Relaxed surfaces of CuMnCl3 (R-3)

Miller indices refer to the conventional cell with roughly a = 6.4 Å, c = 19.2 Å. A slab's termination, or an adsorbate's site, needn't be the most stable one. Unless it was free, the lattice is the bulk crystal's, which may come from another functional.

A (0001) slab (12 Cl, 4 Cu and 4 Mn atoms), relaxed in r2SCAN+rVV10+U:
20
Lattice="6.4014 0 0 -3.2007 5.5438 0 0 0 23.0618" pbc="T T F"
Cl 2.077 0.083 7.125
Cl 5.291 1.758 7.125
Cl 2.234 3.703 7.125
Cu 0 3.696 7.362
Mn 0 0 8.59
Mn 3.201 1.848 8.557
Cu 0 3.696 9.95
Cl 4.312 0.101 10.04
Cl 1.132 1.758 10.04
Cl 4.157 3.684 10.04
Cl -0.957 1.86 13.022
Cl 2.068 3.785 13.022
Cl -1.112 5.442 13.022
Cu 3.201 1.848 13.112
Mn 0 0 14.472
Mn 0 3.696 14.505
Cu 3.201 1.848 15.7
Cl 0.967 1.841 15.937
Cl -2.09 3.786 15.937
Cl 1.123 5.461 15.937

A (0001) slab (24 Cl, 8 Cu and 8 Mn atoms), relaxed in r2SCAN+rVV10+U with the first 20 atoms held:
40
Lattice="6.4014 0 0 -3.2007 5.5438 0 0 0 34.8138" pbc="T T F"
Cl -0.961 1.865 13.016
Cl 2.066 3.779 13.016
Cl -1.105 5.443 13.016
Cu 3.201 1.848 13.159
Mn 0 0 14.439
Mn 0 3.696 14.498
Cu 3.201 1.848 15.779
Cl 0.961 1.831 15.922
Cl -2.096 3.796 15.922
Cl 1.135 5.46 15.922
Cl 2.24 0.017 18.892
Cl 5.267 1.931 18.892
Cl 2.096 3.595 18.892
Cu 0 0 19.035
Mn 0 3.696 20.316
Mn 3.201 1.848 20.374
Cu 0 0 21.655
Cl 1.105 1.949 21.798
Cl -2.066 3.612 21.798
Cl 0.961 5.527 21.798
Cl 2.077 0.083 7.125
Cl 5.291 1.758 7.125
Cl 2.234 3.703 7.125
Cu 0 3.696 7.362
Mn 0 0 8.59
Mn 3.201 1.848 8.557
Cu 0 3.696 9.95
Cl 4.312 0.101 10.04
Cl 1.132 1.758 10.04
Cl 4.157 3.684 10.04
Cl 2.068 0.089 24.774
Cl 5.29 1.747 24.774
Cl 2.244 3.708 24.774
Cu 0 3.696 24.864
Mn 3.201 1.848 26.224
Mn 0 0 26.257
Cu 0 3.696 27.452
Cl 4.311 0.09 27.689
Cl 1.123 1.765 27.689
Cl 4.168 3.689 27.689
